Relaxed structures: Cmcm La3TaO7(110) on R-3m Bi2GeTe4(0001)

2 cells of La3TaO7(110) on 6 of Bi2GeTe4(0001), with [001] along [10-10]; the film is strained by −3.2% and −3.5% in the plane and +2.6% along its normal. The learned potential PET-MAD placed the film on the substrate, for up to three pairs of terminations. DFT then relaxed up to 6 Å on each side of the interface, with the rest of the substrate held and the rest of the film rigid, and the same atoms of each slab alone.

The interface (24 Bi, 12 Ge, 36 La, 84 O, 12 Ta and 48 Te atoms), relaxed in r2SCAN+rVV10:
216
Lattice="0 7.5043 0 -12.9978 0 0 0 0 61.44" pbc="T T F"
Te -10.829 1.252 6.882
Te -6.496 1.252 6.882
Te -2.163 1.252 6.882
Te -12.995 5.005 6.882
Te -8.662 5.005 6.882
Te -4.33 5.005 6.882
Bi -12.992 0.002 8.625
Bi -8.66 0.002 8.625
Bi -4.327 0.002 8.625
Bi -10.826 3.754 8.625
Bi -6.493 3.754 8.625
Bi -2.161 3.754 8.625
Te -12.996 2.503 10.733
Te -8.663 2.503 10.733
Te -4.331 2.503 10.733
Te -10.829 6.255 10.733
Te -6.497 6.255 10.733
Te -2.164 6.255 10.733
Ge -10.831 1.251 12.37
Ge -6.499 1.251 12.37
Ge -2.166 1.251 12.37
Ge -8.665 5.003 12.37
Ge -4.333 5.003 12.37
Ge 0 5.003 12.37
Te -8.665 0 14.017
Te -4.333 0 14.017
Te 0 0 14.017
Te -10.831 3.752 14.017
Te -6.499 3.752 14.017
Te -2.166 3.752 14.017
Bi -8.665 2.501 16.11
Bi -4.333 2.501 16.11
Bi 0 2.501 16.11
Bi -10.831 6.254 16.11
Bi -6.499 6.254 16.11
Bi -2.166 6.254 16.11
Te -10.831 1.251 17.855
Te -6.499 1.251 17.855
Te -2.166 1.251 17.855
Te -8.665 5.003 17.855
Te -4.333 5.003 17.855
Te 0 5.003 17.855
Te -8.665 0 20.977
Te -4.333 0 20.977
Te 0 0 20.977
Te -10.831 3.752 20.977
Te -6.499 3.752 20.977
Te -2.166 3.752 20.977
Bi -8.665 2.501 22.722
Bi -4.333 2.501 22.722
Bi 0 2.501 22.722
Bi -10.831 6.254 22.722
Bi -6.499 6.254 22.722
Bi -2.166 6.254 22.722
Te -10.831 1.251 24.815
Te -6.499 1.251 24.815
Te -2.166 1.251 24.815
Te -8.665 5.003 24.815
Te -4.333 5.003 24.815
Te 0 5.003 24.815
Ge -8.665 0 26.462
Ge -4.333 0 26.462
Ge 0 0 26.462
Ge -10.831 3.752 26.462
Ge -6.499 3.752 26.462
Ge -2.166 3.752 26.462
Te -12.936 2.518 28.103
Te -8.665 2.534 28.112
Te -4.375 2.554 28.079
Te -10.811 6.244 28.109
Te -6.51 6.269 28.138
Te -2.171 6.262 28.141
Bi -2.214 1.34 30.066
Bi -6.526 1.335 30.248
Bi -10.778 1.36 30.236
Bi -12.959 5.027 30.168
Bi -8.647 5.003 30.277
Bi -4.372 5.036 30.263
Te -0.082 0.09 31.777
Te -4.266 0.099 31.867
Te -2.139 3.788 31.909
Te -8.625 0.03 32.036
Te -10.864 3.789 32.026
Te -6.481 3.785 32.066
O -11.133 5.922 33.853
O -4.752 5.626 33.952
La -5.812 7.189 34.979
La -12.216 7.35 35.053
La -9.493 5.119 35.201
La -2.948 5.119 35.202
O -7.392 5.753 35.65
O -0.832 5.891 35.627
O -3.659 7.313 36.012
O -10.075 7.339 36.096
O -9.706 3.008 36.238
O -3.128 3.035 36.276
O -10.926 5.214 37.378
O -4.429 5.207 37.37
O -5.973 7.485 37.418
O -12.465 2.997 37.511
O -12.43 7.497 37.517
O -5.952 2.993 37.567
La -7.862 1.567 37.655
La -1.365 1.566 37.666
Ta -10.598 3.344 37.933
Ta -4.083 3.365 37.947
Ta -4.076 7.104 37.938
La -6.963 5.232 38.048
La -0.475 5.242 38.019
Ta -10.538 7.082 38
O -3.817 1.461 38.446
O -8.671 6.86 38.433
O -2.209 6.85 38.36
O -10.305 1.464 38.472
O -8.694 3.669 38.542
O -2.18 3.658 38.588
O -4.565 6.763 39.812
O -7.567 1.487 39.947
O -11.005 3.674 39.864
O -4.479 3.673 39.879
O -10.989 6.772 39.883
O -1.076 1.468 39.953
O -0.785 5.303 40.344
O -7.291 5.27 40.366
La -11.854 1.493 40.599
La -5.355 1.493 40.599
La -8.604 3.372 41.086
La -2.106 3.372 41.086
La -8.605 7.122 41.086
La -2.106 7.122 41.086
La -11.853 5.246 41.573
La -5.354 5.246 41.573
O -9.874 1.495 41.772
O -3.375 1.495 41.772
O -9.627 5.247 42.134
O -3.128 5.247 42.134
O -12.696 3.063 42.344
O -6.198 3.063 42.344
O -12.694 7.429 42.342
O -6.195 7.429 42.342
O -6.868 5.246 43.8
O -0.369 5.246 43.8
O -8.46 3.071 43.891
O -1.961 3.071 43.891
O -8.459 7.423 43.891
O -1.96 7.423 43.891
La -10.25 1.496 44.084
La -3.751 1.496 44.084
Ta -6.574 3.37 44.289
Ta -0.075 3.37 44.289
Ta -6.574 7.123 44.289
Ta -0.075 7.123 44.289
La -9.397 5.247 44.493
La -2.898 5.247 44.493
O -11.186 3.671 44.687
O -4.688 3.671 44.687
O -11.186 6.822 44.685
O -4.687 6.822 44.685
O -12.777 1.494 44.776
O -6.278 1.494 44.776
O -6.95 3.674 46.237
O -0.451 3.674 46.237
O -6.947 6.817 46.238
O -0.448 6.817 46.238
O -10.018 1.496 46.444
O -3.519 1.496 46.444
O -9.77 5.249 46.807
O -3.271 5.249 46.807
La -7.793 1.493 47.007
La -1.294 1.493 47.007
La -11.043 3.372 47.494
La -4.544 3.372 47.494
La -11.043 7.122 47.493
La -4.544 7.122 47.493
La -7.793 5.246 47.981
La -1.294 5.246 47.981
O -12.313 1.495 48.179
O -5.814 1.495 48.179
O -12.075 5.236 48.629
O -5.577 5.236 48.629
O -8.639 3.025 48.681
O -2.14 3.025 48.681
O -8.625 7.43 48.711
O -2.127 7.43 48.711
O -10.959 3.087 50.126
O -4.46 3.087 50.126
O -9.337 5.216 50.087
O -2.838 5.216 50.087
O -10.944 7.414 50.054
O -4.446 7.414 50.054
La -12.664 1.474 50.531
La -6.165 1.474 50.531
Ta -9.087 3.334 50.572
Ta -2.588 3.334 50.572
Ta -9.038 7.088 50.658
Ta -2.539 7.088 50.658
La -11.779 5.29 50.911
La -5.28 5.29 50.911
O -7.199 3.731 51.049
O -0.7 3.731 51.049
O -7.164 6.742 51.052
O -0.665 6.742 51.052
O -8.714 1.463 51.189
O -2.215 1.463 51.189
O -9.563 3.623 52.448
O -3.064 3.623 52.448
O -9.879 6.759 52.359
O -3.38 6.759 52.359
O -12.292 2.131 52.937
O -5.793 2.131 52.937
La -10.161 1.417 53.338
La -3.662 1.417 53.338
La -7.42 3.547 53.535
La -0.921 3.547 53.535
O -8.543 2.159 54.614
O -2.044 2.159 54.614

The strained slab of Cmcm La3TaO7(110) alone (36 La, 84 O and 12 Ta atoms), relaxed in r2SCAN+rVV10:
132
Lattice="0 7.5043 0 -12.9978 0 0 0 0 34.56" pbc="T T F"
O -11.068 5.943 6.899
O -4.57 5.941 6.899
La -12.186 7.343 7.995
La -5.689 7.34 7.994
La -9.443 5.207 8.211
La -2.943 5.208 8.211
O -7.309 5.893 8.595
O -0.809 5.895 8.595
O -10.057 7.409 9.078
O -3.559 7.409 9.077
O -9.651 3.069 9.237
O -3.15 3.069 9.238
O -10.892 5.264 10.367
O -4.393 5.264 10.366
O -12.413 0.031 10.466
O -5.915 0.031 10.464
O -12.428 3.043 10.514
O -5.929 3.043 10.514
La -7.832 1.606 10.652
La -1.334 1.606 10.652
Ta -10.56 3.398 10.923
Ta -4.061 3.398 10.923
La -6.941 5.283 11.013
La -0.442 5.284 11.012
Ta -10.525 7.141 10.977
Ta -4.027 7.142 10.976
O -8.653 6.9 11.402
O -2.155 6.9 11.401
O -10.28 1.513 11.463
O -3.782 1.513 11.462
O -8.655 3.709 11.544
O -2.156 3.709 11.546
O -7.537 1.525 12.94
O -1.038 1.525 12.94
O -10.962 3.722 12.857
O -4.464 3.722 12.857
O -10.981 6.82 12.858
O -4.484 6.82 12.856
O -7.251 5.328 13.339
O -0.752 5.329 13.339
La -11.819 1.539 13.591
La -5.321 1.539 13.591
La -8.57 3.417 14.078
La -2.071 3.417 14.078
La -8.57 7.168 14.077
La -2.071 7.168 14.077
La -11.819 5.292 14.565
La -5.32 5.292 14.565
O -9.84 1.541 14.763
O -3.341 1.541 14.763
O -9.593 5.293 15.126
O -3.094 5.293 15.126
O -12.662 3.109 15.335
O -6.163 3.109 15.335
O -12.66 7.475 15.334
O -6.161 7.475 15.334
O -6.833 5.292 16.791
O -0.334 5.292 16.791
O -8.426 3.117 16.882
O -1.927 3.117 16.882
O -8.425 7.469 16.882
O -1.926 7.469 16.882
La -10.216 1.542 17.076
La -3.717 1.542 17.076
Ta -6.54 3.416 17.28
Ta -0.041 3.416 17.28
Ta -6.539 7.168 17.281
Ta -0.04 7.168 17.281
La -9.362 5.293 17.485
La -2.863 5.293 17.485
O -11.152 3.717 17.678
O -4.653 3.717 17.678
O -11.152 6.867 17.676
O -4.653 6.867 17.676
O -12.743 1.54 17.768
O -6.244 1.54 17.768
O -6.916 3.72 19.229
O -0.417 3.72 19.229
O -6.912 6.863 19.229
O -0.413 6.863 19.229
O -9.983 1.541 19.436
O -3.485 1.541 19.436
O -9.735 5.294 19.799
O -3.236 5.294 19.799
La -7.759 1.539 19.998
La -1.26 1.539 19.998
La -11.009 3.417 20.485
La -4.51 3.417 20.485
La -11.009 7.168 20.485
La -4.51 7.168 20.485
La -7.758 5.292 20.972
La -1.259 5.292 20.972
O -12.278 1.541 21.171
O -5.78 1.541 21.171
O -12.041 5.281 21.62
O -5.542 5.281 21.62
O -8.604 3.07 21.672
O -2.105 3.07 21.672
O -8.591 7.475 21.703
O -2.092 7.475 21.703
O -10.91 7.459 23.045
O -4.411 7.459 23.045
O -10.925 3.132 23.117
O -4.426 3.132 23.117
O -9.303 5.261 23.078
O -2.804 5.261 23.078
La -12.63 1.519 23.523
La -6.131 1.519 23.523
Ta -9.052 3.379 23.563
Ta -2.554 3.379 23.563
Ta -9.003 7.134 23.649
Ta -2.504 7.134 23.649
La -11.744 5.336 23.902
La -5.245 5.336 23.902
O -7.165 3.777 24.041
O -0.666 3.777 24.041
O -7.129 6.788 24.043
O -0.63 6.788 24.043
O -8.679 1.509 24.181
O -2.18 1.509 24.181
O -9.529 3.668 25.44
O -3.03 3.668 25.44
O -9.845 6.804 25.351
O -3.346 6.804 25.351
O -12.257 2.177 25.928
O -5.758 2.177 25.928
La -10.126 1.463 26.329
La -3.627 1.463 26.329
La -7.385 3.593 26.527
La -0.886 3.593 26.527
O -8.508 2.205 27.606
O -2.01 2.205 27.606

The interface (24 Bi, 12 Ge, 36 La, 84 O, 12 Ta and 48 Te atoms), relaxed in r2SCAN+rVV10:
216
Lattice="0 7.5043 0 -12.9978 0 0 0 0 60.48" pbc="T T F"
Te -10.829 1.252 7.085
Te -6.496 1.252 7.085
Te -2.163 1.252 7.085
Te -12.995 5.005 7.085
Te -8.662 5.005 7.085
Te -4.33 5.005 7.085
Bi -12.992 0.002 8.828
Bi -8.66 0.002 8.828
Bi -4.327 0.002 8.828
Bi -10.826 3.754 8.828
Bi -6.493 3.754 8.828
Bi -2.161 3.754 8.828
Te -12.996 2.503 10.935
Te -8.663 2.503 10.935
Te -4.331 2.503 10.935
Te -10.829 6.255 10.935
Te -6.497 6.255 10.935
Te -2.164 6.255 10.935
Ge -10.831 1.251 12.572
Ge -6.499 1.251 12.572
Ge -2.166 1.251 12.572
Ge -8.665 5.003 12.572
Ge -4.333 5.003 12.572
Ge 0 5.003 12.572
Te -8.665 0 14.219
Te -4.333 0 14.219
Te 0 0 14.219
Te -10.831 3.752 14.219
Te -6.499 3.752 14.219
Te -2.166 3.752 14.219
Bi -8.665 2.501 16.312
Bi -4.333 2.501 16.312
Bi 0 2.501 16.312
Bi -10.831 6.254 16.312
Bi -6.499 6.254 16.312
Bi -2.166 6.254 16.312
Te -10.831 1.251 18.058
Te -6.499 1.251 18.058
Te -2.166 1.251 18.058
Te -8.665 5.003 18.058
Te -4.333 5.003 18.058
Te 0 5.003 18.058
Te -8.665 0 21.179
Te -4.333 0 21.179
Te 0 0 21.179
Te -10.831 3.752 21.179
Te -6.499 3.752 21.179
Te -2.166 3.752 21.179
Bi -8.665 2.501 22.925
Bi -4.333 2.501 22.925
Bi 0 2.501 22.925
Bi -10.831 6.254 22.925
Bi -6.499 6.254 22.925
Bi -2.166 6.254 22.925
Te -10.831 1.251 25.018
Te -6.499 1.251 25.018
Te -2.166 1.251 25.018
Te -8.665 5.003 25.018
Te -4.333 5.003 25.018
Te 0 5.003 25.018
Ge -8.665 0 26.665
Ge -4.333 0 26.665
Ge 0 0 26.665
Ge -10.831 3.752 26.665
Ge -6.499 3.752 26.665
Ge -2.166 3.752 26.665
Te -12.99 2.498 28.315
Te -8.689 2.502 28.317
Te -4.329 2.523 28.308
Te -6.512 6.245 28.341
Te -10.822 6.282 28.3
Te -2.205 6.253 28.307
Bi -6.521 1.23 30.284
Bi -2.161 1.295 30.268
Bi -4.313 4.968 30.394
Bi -10.892 1.522 30.515
Bi -12.764 4.816 30.465
Bi -8.869 4.769 30.645
Te -4.342 0.034 32.037
Te -8.638 7.427 31.994
Te -0.022 7.47 32.02
Te -2.095 3.748 32.114
Te -6.506 3.708 32.225
Te -10.69 3.637 32.963
La -2.296 1.261 34.845
O -9.946 3.309 34.771
La -8.606 1.418 34.975
O -3.505 2.874 35.065
La -5.73 6.436 35.081
La -12.128 6.635 35.21
O -10.023 7.172 35.432
O -3.711 6.933 35.529
O -6.478 1.143 35.773
O -0.005 1.23 35.758
O -6.137 4.486 36.075
O -12.501 4.584 36.11
O -8.73 1.519 37.243
O -7.224 6.678 37.236
O -0.721 6.696 37.229
O -2.263 1.431 37.261
La -4.108 3.102 37.315
La -10.649 3.138 37.404
O -8.769 4.518 37.617
Ta -0.367 1.117 37.748
O -2.23 4.503 37.663
Ta -6.804 1.068 37.786
Ta -6.878 4.844 37.85
Ta -0.366 4.884 37.855
La -3.224 6.725 37.928
O -11.476 0.818 38.014
La -9.694 6.766 37.95
O -4.971 0.84 38.157
O -6.59 2.929 38.27
O -0.067 2.956 38.254
O -4.986 5.186 38.346
O -11.448 5.198 38.395
O -7.376 0.706 39.603
O -0.803 0.741 39.62
O -10.369 2.924 39.79
O -3.862 2.94 39.849
O -7.212 5.144 39.797
O -0.674 5.16 39.802
O -10.089 6.79 40.22
O -3.59 6.77 40.223
La -8.15 2.98 40.447
La -1.651 2.98 40.447
La -11.399 1.105 40.934
La -4.9 1.105 40.934
La -11.399 4.858 40.934
La -4.9 4.858 40.934
La -8.149 6.733 41.421
La -1.65 6.733 41.421
O -12.669 2.982 41.62
O -6.17 2.982 41.62
O -12.422 6.734 41.982
O -5.923 6.734 41.982
O -8.99 1.411 42.19
O -2.491 1.411 42.19
O -8.992 4.55 42.192
O -2.494 4.55 42.192
O -9.662 6.733 43.648
O -3.163 6.733 43.648
O -11.254 1.406 43.739
O -4.755 1.406 43.739
O -11.255 4.558 43.738
O -4.756 4.558 43.738
La -6.546 2.982 43.932
La -0.047 2.982 43.932
Ta -9.368 1.105 44.137
Ta -2.869 1.105 44.137
Ta -9.369 4.857 44.137
Ta -2.87 4.857 44.137
La -12.191 6.734 44.341
La -5.692 6.734 44.341
O -7.482 0.804 44.532
O -0.983 0.804 44.532
O -7.482 5.158 44.534
O -0.983 5.158 44.534
O -9.073 2.981 44.624
O -2.574 2.981 44.624
O -9.741 0.799 46.086
O -3.242 0.799 46.086
O -9.745 5.161 46.085
O -3.246 5.161 46.085
O -12.813 2.982 46.292
O -6.314 2.982 46.292
O -12.565 6.735 46.655
O -6.066 6.735 46.655
La -10.588 2.98 46.855
La -4.089 2.98 46.855
La -7.339 1.105 47.341
La -0.84 1.105 47.341
La -7.339 4.858 47.341
La -0.84 4.858 47.341
La -10.587 6.733 47.828
La -4.088 6.733 47.828
O -8.609 2.982 48.027
O -2.11 2.982 48.027
O -11.563 1.397 48.444
O -5.064 1.397 48.444
O -8.371 6.682 48.431
O -1.872 6.682 48.431
O -11.389 4.471 48.645
O -4.891 4.471 48.645
O -7.258 1.456 49.962
O -0.759 1.456 49.962
O -12.164 6.682 49.977
O -5.665 6.682 49.977
O -7.249 4.55 50.156
O -0.75 4.55 50.156
La -9.03 2.986 50.312
La -2.531 2.986 50.312
Ta -11.853 1.08 50.408
Ta -5.354 1.08 50.408
O -9.968 0.759 50.54
O -3.469 0.759 50.54
Ta -11.89 4.839 50.505
Ta -5.391 4.839 50.505
La -8.12 6.85 50.923
La -1.621 6.85 50.923
O -11.521 2.919 51.026
O -5.022 2.919 51.026
O -9.983 5.189 50.995
O -3.484 5.189 50.995
O -12.541 0.745 52.198
O -6.042 0.745 52.198
O -12.237 4.927 52.491
O -5.738 4.927 52.491
O -8.595 3.242 52.834
O -2.096 3.242 52.834
La -6.515 2.771 53.01
La -0.016 2.771 53.01
O -8.779 6.704 53.166
O -2.28 6.704 53.166
La -9.967 5.104 53.376
La -3.468 5.104 53.376

The strained slab of Cmcm La3TaO7(110) alone (36 La, 84 O and 12 Ta atoms), relaxed in r2SCAN+rVV10:
132
Lattice="0 7.5043 0 -12.9978 0 0 0 0 32" pbc="T T F"
La -2.367 1.258 6.766
La -8.709 1.424 6.758
O -3.56 2.878 6.974
O -10.018 2.976 6.965
La -5.874 6.446 7.07
O -9.878 7.012 7.218
O -3.822 6.929 7.348
La -12.042 6.513 7.413
O -0.182 1.051 7.58
O -6.464 1.153 7.709
O -0.152 4.533 7.785
O -6.208 4.459 8.001
O -8.748 1.462 9.119
O -2.321 1.424 9.167
La -10.624 3.066 9.204
La -4.185 3.051 9.224
O -7.201 6.642 9.159
O -0.885 6.659 9.278
O -11.537 0.693 9.623
Ta -0.429 1.056 9.631
Ta -0.512 4.766 9.645
O -11.524 5.311 9.646
Ta -6.858 1.064 9.666
O -2.373 4.441 9.726
O -8.793 4.497 9.674
Ta -6.908 4.806 9.802
La -3.321 6.696 9.806
La -9.653 6.759 9.829
O -5.021 0.811 10.107
O -0.03 2.903 10.086
O -6.616 2.901 10.219
O -5.023 5.139 10.278
O -7.469 0.668 11.489
O -0.739 0.753 11.541
O -10.425 2.89 11.694
O -0.556 5.079 11.676
O -3.901 2.889 11.78
O -7.206 5.116 11.752
O -10.163 6.707 12.079
O -3.593 6.738 12.111
La -8.182 2.941 12.349
La -1.683 2.941 12.349
La -11.432 1.066 12.835
La -4.933 1.066 12.835
La -11.432 4.82 12.836
La -4.933 4.82 12.836
La -8.181 6.694 13.323
La -1.683 6.694 13.323
O -12.702 2.943 13.521
O -6.203 2.943 13.521
O -12.454 6.695 13.883
O -5.955 6.695 13.883
O -9.023 1.373 14.091
O -2.524 1.373 14.091
O -9.025 4.511 14.093
O -2.526 4.511 14.093
O -9.695 6.694 15.549
O -3.196 6.694 15.549
O -11.287 1.367 15.64
O -4.788 1.367 15.64
O -11.287 4.519 15.64
O -4.789 4.519 15.64
La -6.579 2.944 15.834
La -0.08 2.944 15.834
Ta -9.401 1.066 16.039
Ta -2.902 1.066 16.039
Ta -9.402 4.818 16.038
Ta -2.903 4.818 16.038
La -12.224 6.695 16.242
La -5.725 6.695 16.242
O -7.514 0.766 16.434
O -1.015 0.766 16.434
O -7.515 5.119 16.436
O -1.016 5.119 16.436
O -9.106 2.942 16.526
O -2.607 2.942 16.526
O -9.774 0.761 17.987
O -3.275 0.761 17.987
O -9.777 5.122 17.987
O -3.278 5.122 17.987
O -12.845 2.944 18.194
O -6.346 2.944 18.194
O -12.597 6.697 18.556
O -6.098 6.697 18.556
La -10.621 2.941 18.756
La -4.122 2.941 18.756
La -7.372 1.066 19.242
La -0.873 1.066 19.242
La -7.371 4.82 19.243
La -0.873 4.82 19.243
La -10.62 6.694 19.73
La -4.121 6.694 19.73
O -8.641 2.943 19.929
O -2.142 2.943 19.929
O -11.595 1.358 20.346
O -5.096 1.358 20.346
O -8.403 6.643 20.332
O -1.904 6.643 20.332
O -11.422 4.432 20.546
O -4.923 4.432 20.546
O -7.291 1.418 21.863
O -0.792 1.418 21.863
O -12.197 6.643 21.879
O -5.698 6.643 21.879
O -7.282 4.511 22.057
O -0.783 4.511 22.057
La -9.062 2.947 22.214
La -2.563 2.947 22.214
Ta -11.885 1.042 22.31
Ta -5.386 1.042 22.31
O -10 0.721 22.441
O -3.501 0.721 22.441
Ta -11.922 4.801 22.406
Ta -5.423 4.801 22.406
La -8.153 6.812 22.824
La -1.654 6.812 22.824
O -11.554 2.881 22.928
O -5.055 2.881 22.928
O -10.016 5.15 22.896
O -3.517 5.15 22.896
O -12.573 0.706 24.1
O -6.074 0.706 24.1
O -12.27 4.888 24.393
O -5.771 4.888 24.393
O -8.627 3.204 24.735
O -2.128 3.204 24.735
La -6.548 2.733 24.911
La -0.049 2.733 24.911
O -8.812 6.665 25.068
O -2.313 6.665 25.068
La -10 5.065 25.277
La -3.501 5.065 25.277

The interface (24 Bi, 12 Ge, 36 La, 84 O, 12 Ta and 48 Te atoms), relaxed in r2SCAN+rVV10:
216
Lattice="0 7.5043 0 -12.9978 0 0 0 0 64" pbc="T T F"
Te -10.829 1.252 7.762
Te -6.496 1.252 7.762
Te -2.163 1.252 7.762
Te -12.995 5.005 7.762
Te -8.662 5.005 7.762
Te -4.33 5.005 7.762
Bi -12.992 0.002 9.505
Bi -8.66 0.002 9.505
Bi -4.327 0.002 9.505
Bi -10.826 3.754 9.505
Bi -6.493 3.754 9.505
Bi -2.161 3.754 9.505
Te -12.996 2.503 11.612
Te -8.663 2.503 11.612
Te -4.331 2.503 11.612
Te -10.829 6.255 11.612
Te -6.497 6.255 11.612
Te -2.164 6.255 11.612
Ge -10.831 1.251 13.249
Ge -6.499 1.251 13.249
Ge -2.166 1.251 13.249
Ge -8.665 5.003 13.249
Ge -4.333 5.003 13.249
Ge 0 5.003 13.249
Te -8.665 0 14.896
Te -4.333 0 14.896
Te 0 0 14.896
Te -10.831 3.752 14.896
Te -6.499 3.752 14.896
Te -2.166 3.752 14.896
Bi -8.665 2.501 16.989
Bi -4.333 2.501 16.989
Bi 0 2.501 16.989
Bi -10.831 6.254 16.989
Bi -6.499 6.254 16.989
Bi -2.166 6.254 16.989
Te -10.831 1.251 18.735
Te -6.499 1.251 18.735
Te -2.166 1.251 18.735
Te -8.665 5.003 18.735
Te -4.333 5.003 18.735
Te 0 5.003 18.735
Te -8.665 0 21.856
Te -4.333 0 21.856
Te 0 0 21.856
Te -10.831 3.752 21.856
Te -6.499 3.752 21.856
Te -2.166 3.752 21.856
Bi -8.665 2.501 23.602
Bi -4.333 2.501 23.602
Bi 0 2.501 23.602
Bi -10.831 6.254 23.602
Bi -6.499 6.254 23.602
Bi -2.166 6.254 23.602
Te -10.831 1.251 25.695
Te -6.499 1.251 25.695
Te -2.166 1.251 25.695
Te -8.665 5.003 25.695
Te -4.333 5.003 25.695
Te 0 5.003 25.695
Ge -8.665 0 27.342
Ge -4.333 0 27.342
Ge 0 0 27.342
Ge -10.831 3.752 27.342
Ge -6.499 3.752 27.342
Ge -2.166 3.752 27.342
Te -8.666 2.45 28.937
Te -4.329 2.474 29.047
Te -0.009 2.506 29.034
Te -6.501 6.223 28.988
Te -10.845 6.255 28.968
Te -2.156 6.292 29.017
Bi -6.557 1.243 31.032
Bi -4.334 5.091 31.004
Bi -10.785 1.26 31.133
Bi -12.943 4.986 31.096
Bi -8.705 5.165 31.074
Bi -2.147 1.291 31.187
Te -6.514 3.833 32.702
Te -4.389 0.028 32.798
Te -2.168 3.86 32.821
Te -10.818 3.771 32.867
Te -12.92 7.502 32.851
Te -8.692 0.072 32.978
O -8.946 1.481 34.714
O -2.364 1.176 34.818
La -0.623 2.22 35.691
La -7.016 2.22 35.751
La -3.362 0.018 36.31
La -9.959 0.137 36.268
O -5.109 1.364 36.499
O -11.636 1.461 36.459
O -7.927 0.613 37.275
O -1.351 0.622 37.373
O -7.245 3.488 37.561
O -0.809 3.482 37.555
O -10.199 0.307 38.66
O -8.643 5.717 38.667
O -2.149 5.734 38.688
O -3.666 0.328 38.779
La -11.96 2.009 38.893
La -5.425 1.999 38.914
O -10.095 3.508 38.869
O -3.603 3.522 38.881
Ta -8.241 0.086 39.198
Ta -8.211 3.901 39.224
Ta -1.715 3.906 39.227
Ta -1.716 0.089 39.254
La -4.652 5.66 39.426
La -11.134 5.657 39.45
O -6.381 7.285 39.535
O -12.848 7.292 39.623
O -8.018 1.956 39.717
O -1.506 1.973 39.76
O -12.84 4.134 39.891
O -6.346 4.121 39.913
O -8.704 7.277 41.089
O -8.652 4.193 41.163
O -2.146 4.197 41.179
O -2.138 7.293 41.167
O -11.701 1.933 41.294
O -5.219 1.917 41.305
O -4.934 5.781 41.639
O -11.428 5.762 41.661
La -9.494 1.986 41.904
La -2.995 1.986 41.904
La -12.744 0.111 42.391
La -6.245 0.111 42.391
La -12.744 3.864 42.391
La -6.245 3.864 42.391
La -9.493 5.738 42.878
La -2.994 5.738 42.878
O -7.515 1.987 43.077
O -1.016 1.987 43.077
O -7.267 5.74 43.439
O -0.768 5.74 43.439
O -10.334 0.417 43.647
O -3.836 0.417 43.647
O -10.337 3.556 43.649
O -3.838 3.556 43.649
O -11.007 5.739 45.105
O -4.508 5.739 45.105
O -12.598 0.411 45.196
O -6.1 0.411 45.196
O -12.599 3.564 45.196
O -6.101 3.564 45.196
La -7.89 1.988 45.389
La -1.391 1.988 45.389
Ta -10.713 0.111 45.594
Ta -4.214 0.111 45.594
Ta -10.713 3.863 45.594
Ta -4.214 3.863 45.594
La -7.037 5.74 45.798
La -0.538 5.74 45.798
O -8.827 4.164 45.991
O -2.328 4.164 45.991
O -8.826 7.314 45.99
O -2.327 7.314 45.99
O -10.418 1.986 46.081
O -3.919 1.986 46.081
O -11.089 4.167 47.542
O -4.59 4.167 47.542
O -11.086 7.309 47.543
O -4.587 7.309 47.543
O -7.658 1.988 47.749
O -1.159 1.988 47.749
O -7.41 5.741 48.112
O -0.911 5.741 48.112
La -11.933 1.986 48.312
La -5.434 1.986 48.312
La -8.683 0.111 48.798
La -2.184 0.111 48.798
La -8.683 3.864 48.798
La -2.184 3.864 48.798
La -11.932 5.738 49.285
La -5.433 5.738 49.285
O -9.953 1.987 49.484
O -3.454 1.987 49.484
O -9.716 5.697 49.909
O -3.217 5.697 49.909
O -12.735 0.445 50.038
O -6.236 0.445 50.038
O -12.772 3.53 49.999
O -6.273 3.53 49.999
O -8.565 0.38 51.322
O -2.066 0.38 51.322
O -6.901 5.714 51.409
O -0.402 5.714 51.409
O -8.569 3.528 51.51
O -2.07 3.528 51.51
La -10.279 1.898 51.72
La -3.78 1.898 51.72
Ta -6.704 3.825 51.904
Ta -0.205 3.825 51.904
Ta -6.699 0.129 51.991
Ta -0.2 0.129 51.991
La -9.494 5.735 52.295
La -2.996 5.735 52.295
O -11.251 4.075 52.386
O -4.752 4.075 52.386
O -11.307 7.268 52.355
O -4.808 7.268 52.355
O -12.762 1.974 52.491
O -6.263 1.974 52.491
O -7.582 7.191 53.667
O -1.083 7.191 53.667
O -7.097 4.337 53.763
O -0.599 4.337 53.763
O -9.829 5.047 54.768
O -3.33 5.047 54.768
La -11.582 3.702 54.856
La -5.083 3.702 54.856
La -7.831 5.812 55.453
La -1.332 5.812 55.453
O -12.691 4.717 56.348
O -6.192 4.717 56.348
